Relaxed structures from a DFT study of the etch step (*Ge)2(*SiH)GeH + CF3(g) → (*Ge)2(*SiH)Ge• + CHF3(g) (CF3• taking H) on Si0.5Ge0.5(100)-(2×1), with one H on each dimer atom

They can include metastable forms and reference structures, such as a clean host or a free molecule. Learned potentials proposed many of the starting structures, and made any amorphous part.

A slab (CF3Ge28H24Si28, net moment 1 μB), relaxed in r2SCAN+rVV10 with the first 32 atoms held:
84
Lattice="11.0667 0 0 0 11.0667 0 0 0 27.5" pbc="T T F"
H 3.598 0.842 6.015
H 9.121 0.841 6.005
H 4.704 1.916 6.021
H 10.257 1.954 6.036
H 0.807 3.582 6.037
H 6.372 3.599 6.017
H 1.93 4.685 6.029
H 7.483 4.721 6.046
H 9.133 6.326 6.044
H 3.584 6.371 6
H 4.724 7.489 6.036
H 10.237 7.505 6.044
H 0.831 9.102 6.049
H 6.342 9.119 6.042
H 1.928 10.234 6.017
H 7.467 10.225 6.018
Ge 2.767 0 6.959
Ge 8.3 0 6.959
Si 0 2.767 6.959
Ge 5.533 2.767 6.959
Ge 2.767 5.533 6.959
Si 8.3 5.533 6.959
Si 0 8.3 6.959
Si 5.533 8.3 6.959
Si 1.383 1.383 8.343
Ge 6.917 1.383 8.343
Si 4.15 4.15 8.343
Ge 9.683 4.15 8.343
Si 1.383 6.917 8.343
Si 6.917 6.917 8.343
Ge 4.15 9.683 8.343
Ge 9.683 9.683 8.343
Si 2.724 2.806 9.675
Si 0.05 5.511 9.703
Ge 5.533 5.534 9.72
Ge 2.754 8.278 9.741
Si 8.258 8.303 9.687
Si 5.549 11.047 9.714
Ge 11.065 0.046 9.76
Ge 8.334 2.741 9.787
Ge 4.117 1.383 10.985
Ge 9.665 6.9 10.984
Si 1.365 4.125 11.136
Si 6.934 4.164 11.058
Si 1.397 9.703 11.055
Si 9.718 1.401 11.23
Ge 4.162 6.919 11.22
Ge 6.907 9.668 11.169
Ge 5.537 2.775 12.361
Si 8.279 5.545 12.356
Ge 11.053 8.325 12.359
Si 2.768 11.057 12.358
Si 0.037 2.763 12.589
Ge 2.728 5.489 12.612
Si 5.537 8.306 12.638
Ge 8.344 11.06 12.634
Si 1.462 1.285 13.831
Si 6.989 6.842 13.841
Si 4.083 9.774 13.835
Ge 6.831 1.438 13.929
Ge 4.226 4.074 13.943
Ge 9.629 4.241 13.854
Ge 1.286 6.985 13.922
Si 9.784 9.609 13.908
Si 5.001 0.453 15.106
Ge 3.269 2.174 15.146
Si 6.06 5.081 15.108
Si 10.519 6.06 15.129
Ge 8.796 7.79 15.116
Ge 2.27 8.87 15.119
Si 0.515 10.582 15.073
Ge 7.769 3.329 15.156
H 5.354 0.039 16.496
H 5.716 5.492 16.501
H 10.855 5.68 16.533
H 8.376 8.162 16.547
H 0.172 10.973 16.472
H 2.865 2.514 16.588
F 0.028 2.765 16.553
H 8.16 2.992 16.606
H 2.667 8.524 16.564
C 10.779 3.065 17.804
F 0.728 3.633 18.424
F 10.36 1.997 18.454

A slab (Ge28H23Si28, net moment 1 μB), relaxed in r2SCAN+rVV10 with the first 32 atoms held:
79
Lattice="11.0667 0 0 0 11.0667 0 0 0 27.5" pbc="T T F"
H 3.598 0.842 6.015
H 9.121 0.841 6.005
H 4.704 1.916 6.021
H 10.257 1.954 6.036
H 0.807 3.582 6.037
H 6.372 3.599 6.017
H 1.93 4.685 6.029
H 7.483 4.721 6.046
H 9.133 6.326 6.044
H 3.584 6.371 6
H 4.724 7.489 6.036
H 10.237 7.505 6.044
H 0.831 9.102 6.049
H 6.342 9.119 6.042
H 1.928 10.234 6.017
H 7.467 10.225 6.018
Ge 2.767 0 6.959
Ge 8.3 0 6.959
Si 0 2.767 6.959
Ge 5.533 2.767 6.959
Ge 2.767 5.533 6.959
Si 8.3 5.533 6.959
Si 0 8.3 6.959
Si 5.533 8.3 6.959
Si 1.383 1.383 8.343
Ge 6.917 1.383 8.343
Si 4.15 4.15 8.343
Ge 9.683 4.15 8.343
Si 1.383 6.917 8.343
Si 6.917 6.917 8.343
Ge 4.15 9.683 8.343
Ge 9.683 9.683 8.343
Si 2.725 2.807 9.675
Si 0.049 5.513 9.703
Ge 5.534 5.533 9.722
Ge 2.754 8.278 9.741
Si 8.258 8.302 9.688
Si 5.549 11.048 9.714
Ge 11.064 0.047 9.759
Ge 8.333 2.74 9.787
Ge 4.118 1.383 10.987
Ge 9.664 6.898 10.989
Si 1.367 4.128 11.132
Si 6.936 4.163 11.062
Si 1.395 9.702 11.052
Si 9.715 1.398 11.229
Ge 4.163 6.92 11.222
Ge 6.904 9.666 11.167
Ge 5.534 2.785 12.371
Si 8.272 5.544 12.365
Ge 11.053 8.327 12.358
Si 2.766 11.056 12.354
Si 0.039 2.763 12.578
Ge 2.726 5.494 12.612
Si 5.536 8.309 12.64
Ge 8.342 11.055 12.633
Si 1.459 1.286 13.82
Si 6.985 6.846 13.848
Si 4.077 9.775 13.835
Ge 6.832 1.429 13.934
Ge 9.638 4.232 13.854
Ge 1.286 6.99 13.921
Si 9.782 9.607 13.91
Ge 4.218 4.082 13.952
Si 4.99 0.455 15.106
Ge 3.256 2.178 15.144
Si 6.054 5.088 15.113
Si 10.526 6.053 15.128
Ge 8.8 7.784 15.12
Ge 2.263 8.876 15.122
Si 0.509 10.592 15.07
Ge 7.774 3.324 15.167
H 5.342 0.04 16.495
H 5.704 5.504 16.503
H 10.87 5.658 16.525
H 0.164 11.004 16.463
H 2.829 2.515 16.581
H 8.38 8.155 16.551
H 2.662 8.535 16.567
